Relaxed point defects in HgGa4P4Se (R3m)

Each is one defect in a periodic cell, named by the atoms that it adds and removes. Nearby atoms may have rearranged, and its site needn't be the most stable one. Unless it was free, the lattice is the bulk crystal's, which may come from another functional.

Hg in place of one P atom (Ga28Hg8P27Se7, charge -3), loosely relaxed in r2SCAN:
70
Lattice="-7.8072 -6.7612 0 1.9518 -10.1418 0 0 -2.2537 16.424" pbc="T T T"
Hg -3.961 -13.661 0.029
Hg 0.024 -6.943 0.027
Hg -4.004 -6.631 0.021
Hg 0.019 -0.228 0.402
P -5.847 -10.194 2.434
P -2.004 -10.094 2.442
P -2.079 -3.402 2.438
P -3.841 -13.459 2.464
P -3.837 -6.842 2.456
P 0.022 -6.629 2.459
Hg -5.85 -16.825 3.051
Ga -0.06 -4.407 3.144
Ga -5.82 -14.423 3.242
Ga -0.117 -11.334 3.182
Ga -3.887 -11.245 3.174
Ga -5.743 -7.982 3.215
Ga -1.843 -7.865 3.165
Ga -3.942 -4.609 3.179
P -0.009 -4.468 5.546
P -5.854 -14.542 5.633
P -0.084 -11.293 5.604
P -3.909 -11.242 5.576
P -5.786 -7.918 5.63
P -1.937 -7.868 5.557
P -3.92 -4.505 5.566
Ga -3.91 -15.78 6.313
Ga 0.02 -9.015 6.285
Ga -1.942 -5.616 6.3
Ga -0.007 -2.22 6.307
Ga -1.982 -12.402 6.381
Ga -5.855 -12.339 6.384
Ga -3.859 -9.011 6.386
P -3.903 -15.771 8.701
P -5.861 -12.357 8.747
P -1.987 -12.417 8.743
P -3.867 -9.017 8.745
P 0.001 -9.018 8.671
P -1.951 -5.628 8.675
P -0.003 -2.247 8.695
Ga 0.003 -6.773 9.444
Ga -5.85 -16.901 9.462
Ga -3.92 -13.533 9.509
Ga -1.924 -10.157 9.486
Ga -5.84 -10.117 9.493
Ga -3.886 -6.753 9.466
Ga -1.952 -3.383 9.462
P -5.85 -16.911 11.819
P -5.861 -10.13 11.835
P -1.964 -10.145 11.836
P 0.001 -6.808 11.793
P -3.872 -6.74 11.822
P -1.952 -3.377 11.815
P -3.917 -13.533 11.864
Ga 0.002 -4.565 12.536
Ga -5.853 -14.68 12.612
Ga -1.933 -14.642 12.614
Ga -3.911 -11.275 12.611
Ga -0.009 -11.259 12.602
Ga -5.808 -7.863 12.596
Ga -1.943 -7.9 12.61
Se -0.019 -4.51 14.885
Se -2.003 -14.676 15
Se -5.876 -14.645 14.996
Se 0.107 -11.361 14.96
Se -3.893 -11.232 14.999
Se -5.987 -7.952 14.955
Se -1.932 -7.916 14.999
Hg -1.905 -12.356 16.419
Hg -5.912 -12.348 16.414
Hg -1.894 -5.608 16.419

Hg in place of one P atom (Ga28Hg8P27Se7, charge +2, atomic moments summing to 0.5 μB), relaxed in r2SCAN:
70
Lattice="-7.8072 -6.7612 0 1.9518 -10.1418 0 0 -2.2537 16.424" pbc="T T T"
Hg -3.983 -13.467 0.013
Hg -1.783 -10.202 0.05
Hg -5.792 -10.082 0.064
Hg -3.815 -7.047 0.075
Hg 0.037 -6.51 0.07
Hg -2.157 -3.522 0.06
Hg -5.843 -16.92 2.396
P -3.902 -13.564 2.44
P -5.879 -10.169 2.482
P -2.061 -10.133 2.462
P -3.802 -6.738 2.474
P -0.039 -6.691 2.484
P -1.975 -3.35 2.474
Ga -5.897 -14.328 3.346
Ga -3.968 -11.312 3.261
Ga -0.277 -11.314 3.318
Ga -5.62 -7.966 3.277
Ga -1.924 -7.898 3.284
Ga -3.905 -4.507 3.263
Ga -0.036 -4.44 3.292
P -5.871 -14.657 5.636
P -3.918 -11.274 5.611
P -0.011 -11.261 5.626
P -5.856 -7.887 5.609
P -1.959 -7.879 5.627
P -3.913 -4.506 5.609
P -0.014 -4.497 5.628
Ga -3.892 -15.783 6.375
Ga -5.862 -12.378 6.395
Ga -1.968 -12.408 6.387
Ga -3.897 -9.025 6.386
Ga -0.022 -9.016 6.396
Ga -1.957 -5.628 6.387
Ga 0.004 -2.253 6.375
P -3.91 -15.777 8.727
P -5.861 -12.395 8.742
P -1.955 -12.395 8.736
P -3.914 -9.014 8.738
P -0.003 -9.017 8.74
P -1.956 -5.629 8.735
P -0.007 -2.246 8.727
Ga -5.849 -16.909 9.488
Ga -3.898 -13.53 9.478
Ga -5.863 -10.139 9.487
Ga -1.952 -10.143 9.478
Ga -3.897 -6.758 9.474
Ga -0.001 -6.767 9.476
Ga -1.944 -3.379 9.488
P -3.903 -13.519 11.841
P -1.967 -10.134 11.841
P 0.004 -6.78 11.833
P -3.885 -6.744 11.832
P -5.852 -16.913 11.858
P -5.868 -10.135 11.859
P -1.945 -3.373 11.862
Ga -5.842 -14.664 12.562
Ga -1.938 -14.642 12.578
Ga -3.912 -11.263 12.567
Ga -0.017 -11.261 12.578
Ga -5.818 -7.873 12.563
Ga -1.941 -7.886 12.582
Ga 0.009 -4.544 12.559
Se -5.848 -14.613 14.986
Se -1.957 -14.632 15.004
Se -3.859 -11.384 14.989
Se -0.073 -11.078 15.02
Se -2 -7.95 15.004
Se -5.571 -7.803 14.99
Se -0.072 -4.781 14.99
Hg -7.715 -9.07 15.407

Hg in place of one P atom (Ga28Hg8P27Se7, charge -2, atomic moments summing to 0.6 μB), loosely relaxed in r2SCAN:
70
Lattice="-7.8072 -6.7612 0 1.9518 -10.1418 0 0 -2.2537 16.424" pbc="T T T"
Hg 0.09 -6.908 0.032
Hg -0.135 -1.001 0.041
Hg -4.005 -13.898 0.084
Hg -5.718 -10.184 0.058
Hg -4.08 -6.712 0.065
Hg -2.121 -3.547 0.069
Hg -5.838 -16.745 2.415
P -2.059 -10.052 2.431
P -3.873 -13.469 2.498
P -5.858 -10.085 2.491
P -3.796 -6.731 2.492
P 0.035 -6.608 2.474
P -2.043 -3.306 2.499
Ga -3.932 -11.22 3.194
Ga -0.126 -11.162 3.155
Ga -5.75 -7.801 3.2
Ga -1.854 -7.821 3.182
Ga -3.912 -4.504 3.249
Ga -0.046 -4.37 3.183
Ga -5.851 -14.458 3.308
P -3.9 -11.218 5.584
P -0.034 -11.232 5.565
P -5.815 -7.853 5.603
P -1.927 -7.84 5.571
P -3.912 -4.471 5.619
P -0.001 -4.444 5.578
P -5.85 -14.568 5.654
Ga 0.015 -8.996 6.332
Ga -1.937 -5.592 6.34
Ga 0.004 -2.184 6.318
Ga -3.896 -15.754 6.37
Ga -1.949 -12.353 6.362
Ga -5.844 -12.328 6.373
Ga -3.872 -8.968 6.352
P -3.897 -15.74 8.74
P -1.971 -12.363 8.726
P -5.858 -12.346 8.734
P -3.876 -8.982 8.722
P 0.003 -9.004 8.694
P -1.949 -5.599 8.71
P -0.003 -2.212 8.699
Ga 0.006 -6.764 9.444
Ga -5.843 -16.874 9.488
Ga -3.903 -13.49 9.505
Ga -5.84 -10.092 9.469
Ga -1.933 -10.118 9.5
Ga -3.885 -6.733 9.498
Ga -1.953 -3.341 9.47
P -5.85 -16.862 11.847
P -0.017 -13.451 11.829
P -5.841 -10.071 11.817
P 0.006 -6.73 11.778
P -3.898 -13.485 11.867
P -1.962 -10.094 11.858
P -3.873 -6.709 11.868
Ga 0.008 -4.443 12.48
Ga -5.856 -14.613 12.612
Ga -1.924 -14.614 12.648
Ga -3.913 -11.234 12.612
Ga -0.01 -11.208 12.63
Ga -5.816 -7.832 12.632
Ga -1.918 -7.845 12.634
Se -0.03 -5.181 14.693
Se -5.771 -14.711 15.021
Se -2.054 -14.743 15.048
Se 0.192 -11.401 14.998
Se -3.856 -11.269 15.005
Se -6.1 -8.151 14.99
Se -1.982 -8.055 15.04
Hg -1.823 -12.389 16.406

Hg in place of one Ga atom (Ga27Hg8P28Se7, charge -1), loosely relaxed in r2SCAN:
70
Lattice="-7.8072 -6.7612 0 1.9518 -10.1418 0 0 -2.2537 16.424" pbc="T T T"
Hg -3.938 -13.493 0.048
Hg -5.855 -10.179 0.053
Hg 0.028 -6.761 0.053
P -5.862 -16.892 2.421
P -1.962 -10.141 2.424
P -3.908 -6.756 2.432
P -1.955 -3.372 2.428
P -3.901 -13.524 2.476
P -5.861 -10.119 2.481
P -0.018 -6.765 2.48
Ga -5.854 -14.655 3.205
Ga -3.9 -11.267 3.203
Ga 0.004 -11.263 3.18
Ga -5.855 -7.868 3.201
Ga -1.959 -7.9 3.201
Ga -3.891 -4.509 3.195
Ga -0.001 -4.507 3.199
P 0.003 -11.26 5.549
P -5.862 -14.647 5.572
P -3.905 -11.261 5.569
P -5.863 -7.879 5.568
P -1.965 -7.886 5.568
P -3.909 -4.499 5.561
P -0.01 -4.509 5.563
Ga -3.901 -15.774 6.342
Ga -5.852 -12.395 6.334
Ga -1.936 -12.386 6.32
Ga -3.905 -9.016 6.338
Ga 0.002 -9.014 6.337
Ga -1.961 -5.633 6.326
Ga 0.002 -2.262 6.322
P -3.915 -15.768 8.7
P -5.857 -12.405 8.694
P -1.934 -12.379 8.669
P -3.911 -9.017 8.696
P 0.001 -9.005 8.696
P -1.983 -5.629 8.674
P 0 -2.273 8.673
Ga -5.855 -16.94 9.458
Ga -3.865 -13.505 9.46
Ga -5.849 -10.16 9.462
Ga -1.94 -10.135 9.462
Ga -3.915 -6.765 9.465
Ga -0.028 -6.742 9.458
Ga -1.947 -3.385 9.458
P -5.865 -17.058 11.789
P -3.768 -13.441 11.79
P -5.836 -10.184 11.824
P -1.927 -10.099 11.823
P -3.954 -6.771 11.825
P -0.127 -6.675 11.788
P -1.959 -3.385 11.819
Hg -5.849 -14.655 12.431
Ga -1.925 -14.662 12.562
Ga -3.842 -11.253 12.563
Ga -0.012 -11.295 12.562
Ga -5.867 -7.947 12.564
Ga -1.982 -7.85 12.564
Ga -0.005 -4.487 12.564
Se -1.96 -14.665 14.979
Se -3.922 -11.273 14.979
Se -0.008 -11.257 14.979
Se -5.847 -7.86 14.98
Se -1.941 -7.903 14.981
Se 0.013 -4.51 14.98
Se -5.869 -14.647 15.137
Hg -1.955 -12.402 16.398
Hg -7.795 -9.015 16.395
Hg -3.906 -9.021 16.409
Hg -1.95 -5.649 16.403

Ga in place of one Se atom (Ga29Hg7P28Se6, charge +1), loosely relaxed in r2SCAN:
70
Lattice="-7.8072 -6.7612 0 1.9518 -10.1418 0 0 -2.2537 16.424" pbc="T T T"
Hg -2.046 -9.683 0.033
Hg -4.071 -6.853 0.001
Hg -3.421 -13.139 0.182
Hg -0.337 -6.416 0.206
P -5.864 -16.883 2.407
P -5.865 -10.151 2.36
P -1.944 -3.355 2.447
P -3.878 -13.478 2.533
P -1.96 -10.082 2.463
P -3.951 -6.733 2.451
P -0.038 -6.73 2.58
Ga -5.85 -14.649 3.18
Ga -3.933 -11.202 3.247
Ga 0.002 -11.244 3.186
Ga -5.877 -7.912 3.169
Ga -3.871 -4.491 3.224
Ga -1.997 -7.863 3.262
Ga 0.032 -4.457 3.251
P -5.868 -7.892 5.546
P -5.859 -14.641 5.554
P -0.003 -11.252 5.552
P -3.899 -11.241 5.603
P -1.984 -7.866 5.609
P -3.891 -4.495 5.579
P -0.004 -4.496 5.592
Ga -3.891 -15.777 6.296
Ga -5.846 -12.39 6.328
Ga -1.936 -12.385 6.332
Ga -0.01 -9.005 6.314
Ga 0 -2.257 6.313
Ga -3.919 -9.006 6.363
Ga -1.942 -5.62 6.354
P -3.897 -15.784 8.658
P -5.856 -12.414 8.699
P -1.942 -12.414 8.7
P -3.914 -9.02 8.724
P -0.012 -9.02 8.677
P -1.952 -5.641 8.718
P 0.005 -2.288 8.658
Ga -5.848 -16.944 9.321
Ga -3.896 -13.542 9.445
Ga -1.951 -10.165 9.449
Ga -5.852 -10.163 9.461
Ga -3.899 -6.767 9.455
Ga 0.008 -6.781 9.464
Ga -1.927 -3.392 9.462
P -5.851 -16.955 11.638
P -3.923 -13.556 11.822
P -5.859 -10.157 11.844
P -1.962 -10.171 11.832
P -3.893 -6.767 11.833
P 0.019 -6.801 11.844
P -1.929 -3.401 11.85
Ga -5.837 -14.771 12.512
Ga -1.948 -14.655 12.542
Ga 0.04 -11.265 12.491
Ga -5.872 -7.877 12.505
Ga -3.905 -11.303 12.595
Ga -1.933 -7.921 12.553
Ga 0.017 -4.55 12.611
Ga -5.859 -15.658 14.773
Se 0.196 -10.92 14.941
Se -6.026 -7.459 14.944
Se -1.791 -14.294 14.966
Se -4.183 -11.377 15.034
Se -2.14 -7.824 14.995
Se 0.247 -4.647 15.027
Hg -5.866 -13.463 16.399
Hg -7.775 -9.134 16.377
Hg -1.852 -5.456 16.421

Ga in place of one Se atom (Ga29Hg7P28Se6, charge +3), loosely relaxed in r2SCAN:
70
Lattice="-7.8072 -6.7612 0 1.9518 -10.1418 0 0 -2.2537 16.424" pbc="T T T"
Hg -2.177 -3.379 0.005
Hg -3.824 -13.589 0.085
Hg -1.707 -10.088 0.062
Hg -7.521 -6.826 0.113
Hg -3.921 -6.833 0.058
Hg -5.464 -9.935 0.159
Hg 0.118 -7.214 0.168
P -1.992 -3.375 2.436
P -5.863 -16.926 2.512
P -3.941 -13.515 2.495
P -5.868 -10.143 2.517
P -1.962 -10.131 2.473
P -3.91 -6.751 2.485
P 0.002 -6.76 2.524
Ga -3.899 -11.267 3.24
Ga -0.024 -11.286 3.231
Ga -1.965 -7.895 3.248
Ga -3.912 -4.501 3.232
Ga -0.042 -4.489 3.195
Ga -5.853 -14.671 3.263
Ga -5.845 -7.881 3.268
P -5.868 -14.651 5.602
P -3.912 -11.258 5.585
P -0.017 -11.269 5.582
P -5.861 -7.885 5.608
P -1.964 -7.874 5.592
P -3.925 -4.498 5.584
P -0.02 -4.496 5.553
Ga -3.906 -15.776 6.342
Ga -5.865 -12.387 6.311
Ga -1.961 -12.395 6.336
Ga -3.903 -9.013 6.339
Ga -0.01 -9.021 6.326
Ga -1.961 -5.622 6.322
Ga -0.011 -2.252 6.329
P -3.916 -15.763 8.701
P -5.875 -12.374 8.674
P -1.975 -12.389 8.698
P -3.922 -9.001 8.698
P -0.023 -9.018 8.684
P -1.985 -5.612 8.685
P -0.026 -2.244 8.694
Ga -0.013 -6.757 9.344
Ga -5.862 -16.89 9.412
Ga -3.928 -13.516 9.421
Ga -5.874 -10.127 9.42
Ga -1.972 -10.138 9.42
Ga -3.912 -6.755 9.436
Ga -1.969 -3.371 9.435
P -0.072 -6.718 11.736
P -5.896 -16.884 11.809
P -3.947 -13.493 11.816
P -0.059 -13.497 11.819
P -5.905 -10.11 11.8
P -2.003 -10.13 11.798
P -3.941 -6.741 11.822
Ga -5.894 -14.628 12.419
Ga -1.992 -14.644 12.546
Ga -3.96 -11.241 12.5
Ga -0.047 -11.242 12.492
Ga -5.883 -7.87 12.522
Ga -1.992 -7.887 12.504
Ga -0.041 -4.469 12.5
Ga 0.701 -7.17 14.598
Se 0.233 -11.385 14.93
Se -3.771 -11.261 14.943
Se -2.083 -14.579 14.979
Se -1.703 -7.948 14.954
Se -5.786 -7.846 14.973
Se 0.064 -4.717 14.952

Ga in place of one Se atom (Ga29Hg7P28Se6, charge -1), loosely relaxed in r2SCAN:
70
Lattice="-7.8072 -6.7612 0 1.9518 -10.1418 0 0 -2.2537 16.424" pbc="T T T"
Hg -4.119 -13.277 0.105
Hg -6.32 -10.408 0.123
Hg 0.149 -6.156 0.08
P -5.823 -16.901 2.406
P -1.927 -10.133 2.393
P -3.902 -6.812 2.419
P -1.93 -3.414 2.406
P -3.842 -13.55 2.53
P -5.849 -10.146 2.529
P 0.006 -6.773 2.498
Ga 0.033 -11.283 3.125
Ga -5.823 -14.659 3.206
Ga -3.863 -11.284 3.192
Ga -5.841 -7.897 3.224
Ga -1.934 -7.91 3.205
Ga -3.85 -4.55 3.191
Ga 0.018 -4.537 3.26
P 0.014 -11.275 5.516
P -5.856 -14.659 5.577
P -3.881 -11.259 5.567
P -5.855 -7.887 5.587
P -1.957 -7.892 5.581
P -3.881 -4.534 5.564
P -0.007 -4.512 5.608
Ga -3.888 -15.781 6.328
Ga -5.834 -12.4 6.322
Ga -1.919 -12.409 6.294
Ga -3.893 -9.021 6.349
Ga 0.003 -9.034 6.323
Ga 0.006 -2.259 6.328
Ga -1.942 -5.648 6.36
P -3.895 -15.776 8.68
P -5.856 -12.403 8.688
P -1.935 -12.396 8.656
P -3.908 -9.015 8.713
P -0.006 -9.024 8.693
P -1.959 -5.633 8.712
P 0.003 -2.256 8.682
Ga -5.839 -16.917 9.434
Ga -3.873 -13.522 9.413
Ga -5.852 -10.156 9.463
Ga -1.951 -10.161 9.466
Ga -3.899 -6.76 9.477
Ga -0.006 -6.768 9.462
Ga -1.94 -3.371 9.461
P -3.886 -13.531 11.748
P -5.84 -16.905 11.777
P -5.867 -10.152 11.83
P -1.968 -10.161 11.842
P -3.915 -6.751 11.835
P -0.023 -6.768 11.814
P -1.945 -3.353 11.827
Ga -5.842 -14.644 12.505
Ga -1.93 -14.635 12.593
Ga -3.922 -11.315 12.576
Ga 0.032 -11.239 12.595
Ga -5.854 -7.905 12.601
Ga -1.969 -7.901 12.592
Ga -0.003 -4.518 12.59
Ga -5.66 -14.655 14.86
Se -1.881 -14.492 14.985
Se -4.125 -11.692 14.982
Se 0.175 -10.878 15.008
Se -2.107 -8.112 14.983
Se -5.715 -7.792 14.998
Se -0.146 -4.453 14.986
Hg -1.736 -12.148 16.348
Hg -4.114 -9.43 16.397
Hg -7.707 -8.924 16.358
Hg -2.165 -5.841 16.361

Ga in place of one Se atom (Ga29Hg7P28Se6, charge -3), loosely relaxed in r2SCAN:
70
Lattice="-7.8072 -6.7612 0 1.9518 -10.1418 0 0 -2.2537 16.424" pbc="T T T"
Hg -4.223 -13.247 0.165
Hg -5.928 -10.586 0.207
Hg 0.338 -6.518 0.226
P -5.863 -16.865 2.351
P -1.968 -10.139 2.359
P -3.914 -6.758 2.368
P -1.923 -3.379 2.381
P -3.864 -13.525 2.6
P -5.858 -10.097 2.643
P -0.043 -6.758 2.657
Ga 0.007 -11.257 3.108
Ga -5.846 -14.651 3.235
Ga -3.881 -11.257 3.248
Ga -1.992 -7.92 3.19
Ga -5.862 -7.834 3.189
Ga -3.85 -4.519 3.175
Ga 0 -4.487 3.289
P -0.002 -11.263 5.508
P -5.852 -14.664 5.59
P -3.891 -11.263 5.602
P -1.991 -7.917 5.566
P -5.861 -7.85 5.567
P -3.872 -4.53 5.56
P -0.017 -4.499 5.629
Ga -5.845 -12.405 6.334
Ga -1.927 -12.41 6.309
Ga -0.006 -9.025 6.313
Ga -1.946 -5.667 6.347
Ga 0.003 -2.235 6.32
Ga -3.88 -15.768 6.352
Ga -3.924 -9.017 6.355
P -3.902 -15.769 8.701
P -5.856 -12.406 8.695
P -1.943 -12.389 8.666
P -3.924 -9.008 8.709
P -0.013 -9.02 8.672
P -1.964 -5.647 8.693
P -0.004 -2.248 8.672
Ga -1.947 -3.386 9.438
Ga -5.855 -16.91 9.458
Ga -3.877 -13.521 9.47
Ga -5.861 -10.153 9.464
Ga -1.951 -10.141 9.462
Ga -3.905 -6.758 9.493
Ga -0.007 -6.771 9.47
P -5.864 -16.915 11.786
P -3.902 -13.524 11.802
P -5.862 -10.17 11.799
P -1.928 -10.141 11.8
P -3.929 -6.767 11.83
P -0.015 -6.766 11.807
P -1.958 -3.402 11.766
Ga -5.855 -14.661 12.591
Ga -1.935 -14.649 12.589
Ga -3.872 -11.264 12.566
Ga 0.012 -11.316 12.554
Ga -5.869 -7.935 12.575
Ga -1.968 -7.892 12.596
Ga -0.014 -4.514 12.585
Ga -5.879 -14.683 14.948
Se -4.051 -11.407 14.922
Se -0.026 -11.088 14.914
Se -5.804 -7.737 14.932
Se -1.94 -14.708 14.963
Se -1.918 -8.012 14.963
Se 0.111 -4.489 14.953
Hg -5.86 -19.061 16.264
Hg -1.925 -12.376 16.274
Hg -3.971 -9.137 16.296
Hg -1.875 -5.704 16.303

Ga in place of one Se atom (Ga29Hg7P28Se6, charge -2, atomic moments summing to 0.6 μB), loosely relaxed in r2SCAN:
70
Lattice="-7.8072 -6.7612 0 1.9518 -10.1418 0 0 -2.2537 16.424" pbc="T T T"
Hg -4.147 -13.245 0.113
Hg -6.082 -10.546 0.131
Hg 0.151 -6.262 0.137
P -5.844 -16.883 2.376
P -1.943 -10.13 2.385
P -3.908 -6.783 2.407
P -1.923 -3.391 2.395
P -3.844 -13.528 2.547
P -5.855 -10.122 2.572
P -0.022 -6.759 2.566
Ga 0.02 -11.266 3.124
Ga -5.828 -14.645 3.198
Ga -3.876 -11.266 3.22
Ga -5.854 -7.869 3.206
Ga -1.957 -7.912 3.207
Ga -3.848 -4.526 3.182
Ga 0.011 -4.509 3.275
P 0.005 -11.268 5.518
P -5.848 -14.659 5.567
P -3.889 -11.268 5.584
P -5.856 -7.871 5.575
P -1.973 -7.91 5.579
P -3.876 -4.531 5.56
P -0.012 -4.506 5.617
Ga -3.882 -15.775 6.336
Ga -5.842 -12.406 6.332
Ga -1.924 -12.411 6.308
Ga 0.006 -9.026 6.318
Ga 0.006 -2.25 6.323
Ga -3.909 -9.025 6.354
Ga -1.943 -5.661 6.352
P -3.898 -15.776 8.687
P -5.856 -12.407 8.696
P -1.938 -12.392 8.668
P -3.913 -9.013 8.713
P -0.006 -9.026 8.681
P -1.963 -5.638 8.701
P 0.001 -2.261 8.674
Ga -5.845 -16.921 9.437
Ga -3.875 -13.525 9.445
Ga -5.853 -10.156 9.469
Ga -1.947 -10.151 9.473
Ga -3.902 -6.759 9.488
Ga -0.009 -6.772 9.464
Ga -1.942 -3.379 9.46
P -5.85 -16.916 11.767
P -3.9 -13.533 11.781
P -5.861 -10.168 11.819
P -1.943 -10.149 11.828
P -3.922 -6.763 11.838
P -0.016 -6.765 11.809
P -1.953 -3.387 11.805
Ga -5.854 -14.666 12.542
Ga -1.938 -14.647 12.6
Ga -3.891 -11.29 12.573
Ga 0.029 -11.283 12.567
Ga -5.862 -7.926 12.587
Ga -1.96 -7.895 12.592
Ga -0.007 -4.519 12.599
Ga -5.807 -14.765 14.899
Se -1.905 -14.545 14.981
Se -4.059 -11.547 14.958
Se 0.111 -10.943 14.95
Se -2.082 -8.054 14.971
Se -5.76 -7.771 14.966
Se -0.004 -4.495 14.983
Hg -5.811 -19.079 16.312
Hg -1.787 -12.19 16.325
Hg -2.036 -5.762 16.336
Hg -4.085 -9.315 16.373

Ga in place of one P atom (Ga29Hg7P27Se7, charge -2), relaxed in r2SCAN:
70
Lattice="-7.8072 -6.7612 0 1.9518 -10.1418 0 0 -2.2537 16.424" pbc="T T T"
Hg -3.903 -13.572 0.026
Hg -5.91 -10.118 0.022
Hg -1.915 -10.124 0.02
Hg 0.007 -6.822 0.023
Hg -3.941 -6.741 0.013
Hg -1.912 -3.362 0.016
Hg -5.845 -16.894 0.089
Ga -5.858 -16.9 2.539
P -3.878 -13.499 2.463
P -5.849 -10.169 2.459
P -1.98 -10.128 2.458
P -3.875 -6.808 2.453
P 0.017 -6.703 2.462
P -2.012 -3.392 2.455
Ga -5.833 -14.641 3.18
Ga -3.893 -11.269 3.176
Ga -0.008 -11.277 3.175
Ga -5.85 -7.906 3.18
Ga -1.9 -7.879 3.168
Ga -3.912 -4.563 3.171
Ga -0.026 -4.472 3.168
P -5.856 -14.611 5.579
P -3.906 -11.26 5.565
P -0.035 -11.284 5.576
P -5.827 -7.901 5.579
P -1.945 -7.882 5.553
P -3.909 -4.512 5.558
P -0.003 -4.492 5.556
Ga -3.906 -15.783 6.308
Ga -5.851 -12.387 6.333
Ga -1.956 -12.404 6.333
Ga -3.888 -9.013 6.331
Ga 0.017 -9.023 6.297
Ga -1.941 -5.633 6.305
Ga 0.004 -2.239 6.31
P -3.905 -15.774 8.684
P -5.857 -12.382 8.7
P -1.966 -12.406 8.701
P -3.892 -9.013 8.695
P -0.002 -9.017 8.673
P -1.949 -5.63 8.674
P -0.002 -2.25 8.687
Ga -3.889 -6.756 9.443
Ga 0.006 -6.771 9.441
Ga -5.85 -16.903 9.451
Ga -3.906 -13.531 9.466
Ga -5.845 -10.136 9.458
Ga -1.945 -10.148 9.452
Ga -1.946 -3.384 9.452
P -5.85 -16.908 11.809
P -3.911 -13.528 11.829
P -5.856 -10.146 11.812
P -1.964 -10.142 11.806
P 0.003 -6.785 11.799
P -3.883 -6.749 11.799
P -1.951 -3.382 11.81
Ga -5.849 -14.668 12.595
Ga -1.94 -14.649 12.587
Ga -3.901 -11.275 12.589
Ga -0.008 -11.264 12.558
Ga -5.82 -7.884 12.554
Ga -1.942 -7.897 12.585
Ga 0.007 -4.541 12.557
Se 0.001 -11.274 14.924
Se -5.852 -7.88 14.922
Se -0.007 -4.497 14.925
Se -5.855 -14.649 14.988
Se -1.955 -14.645 14.98
Se -3.911 -11.274 14.984
Se -1.946 -7.889 14.979

Ga in place of one P atom (Ga29Hg7P27Se7, charge -1, atomic moments summing to 0.6 μB), relaxed in r2SCAN:
70
Lattice="-7.8072 -6.7612 0 1.9518 -10.1418 0 0 -2.2537 16.424" pbc="T T T"
Hg -5.89 -10.132 0.007
Hg -3.935 -6.752 -0.001
Hg -1.919 -3.384 0.001
Hg -7.767 -6.808 0.053
P -3.907 -13.551 2.438
P -5.855 -10.144 2.445
P -2.02 -10.139 2.434
P -3.857 -6.768 2.439
P -0.009 -6.717 2.438
P -1.972 -3.335 2.441
Ga -5.834 -16.916 2.492
Ga -5.893 -14.597 3.243
Ga -3.939 -11.298 3.183
Ga -0.074 -11.216 3.217
Ga -5.815 -7.871 3.204
Ga -1.929 -7.886 3.18
Ga -3.894 -4.522 3.181
Ga -0.017 -4.461 3.181
P -5.855 -14.63 5.603
P -3.905 -11.268 5.562
P -0.024 -11.273 5.589
P -5.818 -7.902 5.586
P -1.942 -7.886 5.557
P -3.901 -4.508 5.559
P -0.001 -4.496 5.557
Ga -3.89 -15.789 6.323
Ga -5.851 -12.383 6.337
Ga -1.956 -12.405 6.338
Ga -3.881 -9.019 6.337
Ga 0.008 -9.02 6.331
Ga -1.939 -5.636 6.314
Ga 0.014 -2.242 6.317
P -3.901 -15.774 8.691
P -5.857 -12.386 8.698
P -1.961 -12.402 8.699
P -3.892 -9.017 8.695
P -0.003 -9.019 8.693
P -1.949 -5.632 8.677
P 0.002 -2.25 8.688
Ga -3.888 -6.76 9.445
Ga 0.006 -6.769 9.446
Ga -1.944 -3.385 9.449
Ga -5.846 -16.904 9.455
Ga -3.902 -13.529 9.464
Ga -5.843 -10.139 9.459
Ga -1.948 -10.148 9.462
P -5.851 -16.906 11.814
P -3.909 -13.524 11.827
P -5.858 -10.145 11.814
P -1.962 -10.14 11.816
P -3.888 -6.752 11.803
P 0.001 -6.776 11.802
P -1.955 -3.381 11.807
Ga 0.004 -4.531 12.549
Ga -5.85 -14.661 12.579
Ga -1.943 -14.651 12.577
Ga -3.901 -11.273 12.583
Ga -0.007 -11.265 12.556
Ga -5.826 -7.887 12.552
Ga -1.944 -7.891 12.577
Se 0.02 -11.29 14.932
Se -5.854 -7.889 14.927
Se -0.005 -4.52 14.923
Se -1.954 -14.653 14.98
Se -5.859 -14.648 14.982
Se -3.906 -11.274 14.985
Se -1.942 -7.895 14.981
Hg -3.901 -15.819 16.422
Hg -1.904 -12.38 16.42
Hg 0.016 -9.092 16.422
